Relaxed point defects in LaLiSiS4 (Ama2)

Each is one defect in a periodic cell, named by the atoms that it adds and removes. Nearby atoms may have rearranged, and its site needn't be the most stable one. Unless it was free, the lattice is the bulk crystal's, which may come from another functional.

One interstitial H atom (HLa8Li8S32Si8, charge +1), loosely relaxed in r2SCAN+rVV10:
57
Lattice="0 -9.7731 -6.2741 0 9.7731 -6.2741 9.9149 0 -6.2741" pbc="T T T"
Li 7.445 -1.65 -16.076
La 9.887 -4.865 -15.674
Si 7.458 2.155 -15.735
La 9.885 4.95 -15.534
S 5.727 2.21 -14.512
S 9.166 2.224 -14.486
S 7.412 -4.339 -13.98
S 7.441 -0.967 -13.774
Li 7.424 3.168 -12.922
Si 7.431 -2.751 -12.588
La 4.97 -0.015 -12.573
Si 7.405 7.032 -12.592
La 9.896 0.001 -12.508
La 9.905 9.692 -12.51
H 9.83 -6.64 -12.412
S 5.705 -2.662 -11.356
S 4.191 2.724 -11.41
S 9.129 7.084 -11.352
S 9.134 -2.677 -11.324
S 5.71 7.118 -11.322
S 7.458 -9.172 -10.894
S 7.42 0.588 -10.887
S 2.502 -0.484 -10.82
S 7.492 -5.822 -10.629
S 2.464 -3.885 -10.633
S 7.406 3.947 -10.629
Li 7.398 -1.659 -9.801
Si 2.475 -2.102 -9.453
Li 3.398 1.465 -9.519
Si 7.39 2.152 -9.48
La 4.961 -4.86 -9.405
La 4.948 4.933 -9.376
S 5.616 2.157 -8.296
S 0.754 -2.192 -8.216
S 4.185 -2.188 -8.199
S 9.061 2.21 -8.164
S 0.776 7.577 -8.172
S 4.186 7.576 -8.222
S 2.466 -5.43 -7.774
S 7.389 -4.324 -7.705
S 2.486 4.311 -7.733
S 2.449 -8.83 -7.525
S 7.415 -0.953 -7.485
S 2.454 0.949 -7.434
Li 2.528 6.545 -6.662
Li 2.462 -3.137 -6.628
Li 7.149 3.197 -6.621
Si 2.555 -7.023 -6.437
Si 2.478 2.76 -6.302
La 4.932 -0.007 -6.188
S 0.763 -7.007 -5.15
S 4.214 2.71 -5.079
S 0.769 2.695 -5.05
S 2.455 -0.571 -4.586
S 2.442 -3.936 -4.337
Li 2.5 1.697 -3.541
Si 2.466 -2.14 -3.187

One interstitial H atom (HLa8Li8S32Si8, charge -1), loosely relaxed in r2SCAN+rVV10:
57
Lattice="0 -9.7731 -6.2741 0 9.7731 -6.2741 9.9149 0 -6.2741" pbc="T T T"
Li 7.421 -1.689 -16.055
Si 7.433 2.146 -15.724
La 9.908 -4.884 -15.648
S 5.717 2.207 -14.492
S 9.143 2.21 -14.479
S 7.429 -4.299 -14.021
S 7.451 -0.957 -13.752
Li 7.46 -6.534 -12.939
Li 7.419 3.095 -12.876
Si 7.478 -2.744 -12.574
Si 7.421 7.02 -12.611
La 9.883 -9.755 -12.534
La 4.985 0.02 -12.39
S 5.732 -2.758 -11.371
S 9.232 -2.73 -11.42
S 4.202 2.767 -11.395
S 5.707 7.096 -11.356
S 9.123 7.114 -11.348
S 2.375 -0.655 -10.981
S 7.42 -9.2 -10.863
S 7.559 0.637 -10.942
S 7.438 -5.84 -10.628
S 2.487 -3.985 -10.63
S 7.43 3.976 -10.625
H 4.94 0.022 -10.224
Li 3.615 1.173 -9.661
Li 6.187 -1.142 -9.603
Si 2.451 -2.164 -9.521
Si 7.461 2.162 -9.501
La 4.982 -4.91 -9.359
La 0.003 4.889 -9.398
La 4.934 4.902 -9.353
S 0.769 -2.218 -8.243
S 4.163 -2.211 -8.237
S 5.745 2.206 -8.226
S 9.143 2.233 -8.217
S 4.2 7.573 -8.211
S 2.466 -5.462 -7.743
S 7.434 -4.362 -7.688
S 2.478 4.36 -7.684
S 2.473 -8.806 -7.481
S 7.409 -0.964 -7.51
S 2.494 0.958 -7.507
Li 2.419 -3.225 -6.662
Li 2.489 6.677 -6.606
Si 2.441 -7.022 -6.303
La 0.018 -0.031 -6.253
Si 2.493 2.75 -6.337
La 4.948 -0.013 -6.209
S 0.717 -7.08 -5.107
S 0.791 2.657 -5.073
S 4.207 2.674 -5.08
S 2.487 -0.578 -4.585
S 2.483 -3.932 -4.353
Li 2.497 1.688 -3.51
Si 2.484 -2.15 -3.171
S 0.77 -2.207 -1.933

One interstitial H atom (HLa8Li8S32Si8, atomic moments summing to 0.5 μB), loosely relaxed in r2SCAN+rVV10:
57
Lattice="0 -9.7731 -6.2741 0 9.7731 -6.2741 9.9149 0 -6.2741" pbc="T T T"
La 9.91 0.012 -18.803
Li 7.453 -1.667 -16.066
Si 7.449 2.155 -15.733
La 9.908 4.906 -15.657
S 5.74 2.224 -14.481
S 9.165 2.219 -14.487
S 7.461 -4.31 -14.008
S 7.46 -0.951 -13.765
Li 7.438 -6.561 -12.935
Li 7.45 3.204 -12.931
Si 7.453 -2.742 -12.596
Si 7.452 7.038 -12.594
La 4.981 -0.001 -12.486
S 5.735 -2.695 -11.356
S 9.154 -2.663 -11.33
S 4.183 2.692 -11.344
S 5.745 7.113 -11.337
S 9.167 7.117 -11.348
S 7.445 -9.187 -10.871
S 7.476 0.595 -10.883
S 2.515 -0.528 -10.771
S 7.449 -5.83 -10.632
S 2.487 -3.917 -10.638
S 7.45 3.946 -10.634
H 4.216 -0.207 -10.297
Li 7.38 -1.635 -9.816
Li 2.46 1.857 -9.713
Si 7.446 2.153 -9.465
La 0.003 -4.886 -9.387
La 4.979 -4.891 -9.383
Si 2.492 -2.172 -9.415
La 4.981 4.894 -9.388
S 4.199 -2.252 -8.171
S 0.768 -2.221 -8.204
S 5.738 2.22 -8.212
S 9.156 2.219 -8.211
S 4.204 7.542 -8.204
S 0.79 7.557 -8.194
S 2.481 -5.476 -7.752
S 2.486 4.27 -7.766
S 7.447 -4.312 -7.72
S 2.483 -8.832 -7.486
S 7.443 -0.948 -7.5
S 2.492 0.933 -7.482
Li 2.505 6.516 -6.693
Li 2.47 -3.237 -6.644
Si 2.48 -7.036 -6.328
Si 2.494 2.728 -6.322
La 0.013 -0.002 -6.23
La 4.972 0.004 -6.241
S 0.764 -7.091 -5.081
S 0.785 2.679 -5.072
S 4.207 2.68 -5.077
S 2.498 -0.572 -4.582
S 2.487 -3.939 -4.35
Li 2.499 1.691 -3.503
Si 2.496 -2.148 -3.181
